Relaxed structures: KGeO6I

One point defect at a time was put into KGeO6I: O vacancy; O interstitial. The perfect cell has 27 atoms. Its lattice was held, and the atoms relaxed.

KGeO6I (P312), relaxed in SOGGA11 (VASP):
{"group": "P312", "cell": {"a": 5.078, "c": 6.519}, "sites": [["Ge", "1d", "1/3", "2/3", 0.5], ["I", "1f", "2/3", "1/3", 0.5], ["K", "1a", 0, 0, 0], ["O", "6l", 0.3896, 0.0057, 0.6657]]}

A neutral O vacancy in KGeO6I (P312), 27-atom cell, relaxed in HSE06 (our DFT code):
26
Lattice="-2.5101 -4.3476 6.0954 5.0201 0 6.0954 -2.5101 4.3476 6.0954" pbc="T T T"
O -0.861 -1.578 4.04
O -0.968 1.695 4.158
K -2.398 -4.249 6.138
K -0.129 -0.217 6.186
O 1.08 1.48 7.918
O -1.585 2.588 7.875
O -1.951 0.033 8.062
O 3.15 -0.04 8.117
O -1.556 -2.651 8.196
O 0.899 -1.789 8.229
Ge 0.072 2.688 8.772
I 2.582 1.422 9.131
I -2.537 1.488 9.072
Ge 2.471 -1.469 9.223
Ge -2.484 -1.401 9.183
I -0.06 -2.924 9.401
O 1.517 2.662 10.04
O -0.939 1.818 10.064
O -3.101 0.11 10.196
O 1.931 0.053 10.22
O -0.981 -1.463 10.274
O 1.627 -2.595 10.386
K -0.044 0.088 12.215
O 0.971 -1.672 14.184
O -2.041 -0.08 14.205
O 0.909 1.65 14.197

A neutral O vacancy in KGeO6I (P312), 27-atom cell, relaxed in PBEsol (our DFT code):
26
Lattice="-2.5234 -4.3707 6.0376 5.0469 0 6.0376 -2.5234 4.3707 6.0376" pbc="T T T"
O -0.872 -1.579 4.033
O -0.969 1.706 4.157
K -2.414 -4.274 6.082
K -0.129 -0.206 6.129
O 1.079 1.486 7.812
O -1.587 2.606 7.77
O -1.955 0.021 7.965
O 3.171 -0.048 8.014
O -1.573 -2.667 8.087
O 0.91 -1.789 8.116
Ge 0.072 2.705 8.682
I 2.594 1.432 9.048
I -2.551 1.494 8.991
Ge 2.485 -1.476 9.136
Ge -2.495 -1.413 9.104
I -0.055 -2.948 9.302
O -0.933 1.838 10.004
O 1.517 2.694 9.971
O -3.119 0.102 10.137
O -0.994 -1.483 10.215
O 1.934 0.047 10.157
O 1.643 -2.611 10.316
K -0.046 0.084 12.098
O 0.982 -1.672 14.026
O -2.048 -0.085 14.018
O 0.906 1.658 14.036

A neutral O vacancy in KGeO6I (P312), 27-atom cell, relaxed in r2SCAN (our DFT code):
26
Lattice="-2.514 -4.3543 6.0478 5.0279 0 6.0478 -2.514 4.3543 6.0478" pbc="T T T"
O -0.87 -1.575 4.024
O -0.964 1.7 4.148
K -2.407 -4.27 6.087
K -0.11 -0.21 6.13
O 1.074 1.484 7.841
O -1.583 2.598 7.799
O -1.948 0.026 7.985
O 3.156 -0.045 8.038
O -1.567 -2.663 8.117
O 0.9 -1.786 8.149
Ge 0.072 2.696 8.702
I -2.543 1.489 9.003
Ge 2.471 -1.471 9.149
Ge -2.485 -1.405 9.112
I 2.586 1.427 9.063
I -0.06 -2.94 9.331
O -0.934 1.825 10.007
O 1.517 2.681 9.98
O -3.111 0.103 10.134
O -0.986 -1.466 10.212
O 1.928 0.049 10.159
O 1.637 -2.603 10.323
K -0.046 0.093 12.118
O 0.975 -1.667 14.06
O -2.037 -0.082 14.066
O 0.904 1.651 14.07

A neutral O vacancy in KGeO6I (P312), 27-atom cell, relaxed in SOGGA11 (VASP):
26
Lattice="-2.539 -4.3977 6.5195 5.078 0 6.5195 -2.539 4.3977 6.5195" pbc="T T T"
O -0.857 -1.618 4.265
O -1.006 1.734 4.387
K -2.441 -4.333 6.544
K -0.092 -0.19 6.565
O 1.097 1.52 8.542
O -1.597 2.574 8.481
O -1.994 0.03 8.675
O 3.164 -0.029 8.733
O -1.552 -2.66 8.81
O 0.926 -1.824 8.839
Ge 0.066 2.719 9.426
I -2.562 1.496 9.7
Ge -2.518 -1.421 9.819
I 2.603 1.44 9.763
Ge 2.516 -1.487 9.867
I -0.058 -2.93 10.024
O -0.968 1.848 10.724
O 1.535 2.678 10.7
O -1.005 -1.501 10.941
O -3.12 0.125 10.85
O 1.982 0.068 10.881
O 1.625 -2.587 11.054
K -0.037 0.083 13.06
O 0.979 -1.723 15.217
O 0.94 1.675 15.235
O -2.103 -0.091 15.253

A neutral O interstitial in KGeO6I (P312), 27-atom cell, relaxed in HSE06 (our DFT code):
28
Lattice="-2.5101 -4.3476 6.0954 5.0201 0 6.0954 -2.5101 4.3476 6.0954" pbc="T T T"
O -0.995 -1.677 4.059
O 1.854 -0.053 4.206
O -1.032 1.647 4.219
K -2.347 4.248 6.104
K 0.023 -0.082 6.186
O 2.9 -0.678 7.527
O 3.365 0.611 7.765
O 0.827 -1.818 8.118
O 0.949 1.7 8.128
O -1.622 2.595 8.136
O -1.633 -2.756 8.237
O -1.84 -0.059 8.241
Ge 2.461 -1.63 9.067
I -0.072 -2.978 9.246
I -2.528 1.372 9.224
I 2.486 1.567 9.191
Ge -0.078 2.852 9.219
Ge -2.506 -1.469 9.306
O 1.972 -0.046 9.961
O 1.505 -2.754 10.251
O -0.958 -1.745 10.347
O -1.005 1.64 10.29
O 1.476 2.613 10.333
O -3.014 -0.006 10.391
K -0.008 -0.05 12.216
O -2.01 -0.057 14.266
O 0.931 1.328 14.307
O 0.898 -1.418 14.417

A neutral O interstitial in KGeO6I (P312), 27-atom cell, relaxed in PBEsol (our DFT code):
28
Lattice="-2.5234 -4.3707 6.0376 5.0469 0 6.0376 -2.5234 4.3707 6.0376" pbc="T T T"
O -1 -1.668 4.039
O 1.861 -0.065 4.193
O -1.03 1.669 4.229
K -2.356 4.264 6.039
K 0.025 -0.075 6.131
O 2.853 -0.667 7.413
O 3.411 0.589 7.677
O 0.835 -1.823 8.009
O 0.946 1.708 8.02
O -1.624 2.615 8.023
O -1.655 -2.774 8.132
O -1.839 -0.068 8.136
Ge 2.472 -1.64 8.984
I -2.539 1.38 9.134
I 2.501 1.578 9.115
Ge -0.077 2.866 9.125
I -0.072 -2.997 9.157
Ge -2.516 -1.476 9.224
O 1.97 -0.058 9.906
O 1.525 -2.773 10.184
O -1 1.653 10.221
O -0.966 -1.752 10.283
O -3.024 -0.008 10.328
O 1.477 2.638 10.269
K -0.01 -0.055 12.095
O -2.014 -0.066 14.095
O 0.931 1.334 14.141
O 0.917 -1.417 14.258

A neutral O interstitial in KGeO6I (P312), 27-atom cell, relaxed in r2SCAN (our DFT code):
28
Lattice="-2.514 -4.3543 6.0478 5.0279 0 6.0478 -2.514 4.3543 6.0478" pbc="T T T"
O -0.996 -1.664 4.034
O 1.853 -0.061 4.188
O -1.028 1.653 4.215
K 0.023 -0.079 6.139
K -2.348 4.251 6.056
O 2.881 -0.68 7.438
O 3.388 0.61 7.693
O 0.83 -1.818 8.037
O 0.945 1.699 8.049
O -1.621 2.604 8.051
O -1.646 -2.763 8.159
O -1.836 -0.065 8.162
Ge 2.463 -1.631 8.994
I 2.49 1.57 9.127
Ge -0.078 2.856 9.143
I -0.072 -2.985 9.174
Ge -2.508 -1.471 9.239
I -2.532 1.375 9.15
O 1.963 -0.054 9.903
O 1.516 -2.76 10.189
O -0.999 1.644 10.225
O -0.962 -1.745 10.286
O -3.016 -0.007 10.331
O 1.473 2.623 10.273
K -0.005 -0.051 12.114
O -2.006 -0.064 14.135
O 0.925 1.326 14.182
O 0.904 -1.412 14.299

A neutral O interstitial in KGeO6I (P312), 27-atom cell, relaxed in SOGGA11 (VASP):
28
Lattice="-2.539 -4.3977 6.5195 5.078 0 6.5195 -2.539 4.3977 6.5195" pbc="T T T"
O -1.015 -1.734 4.311
O -1.068 1.674 4.446
O 1.902 -0.041 4.451
K 0.02 -0.084 6.607
O 2.911 -0.695 8.124
O 3.365 0.62 8.353
O 0.834 -1.864 8.738
O 0.969 1.75 8.741
O -1.649 2.604 8.766
O -1.639 -2.771 8.863
O -1.875 -0.049 8.871
Ge 2.49 -1.657 9.696
I 2.512 1.589 9.814
I -0.077 -3.009 9.89
Ge -2.538 -1.482 9.947
I -2.557 1.386 9.874
Ge -0.083 2.891 9.86
O 2.011 -0.038 10.59
O 1.503 -2.77 10.912
O -0.976 -1.789 11.015
O -1.036 1.676 10.958
O 1.497 2.613 10.989
O -3.037 -0.002 11.054
K -4.867 -0.087 13.044
K 0.052 -0.049 13.046
O -2.069 -0.044 15.308
O 0.966 1.349 15.355
O 0.912 -1.454 15.45
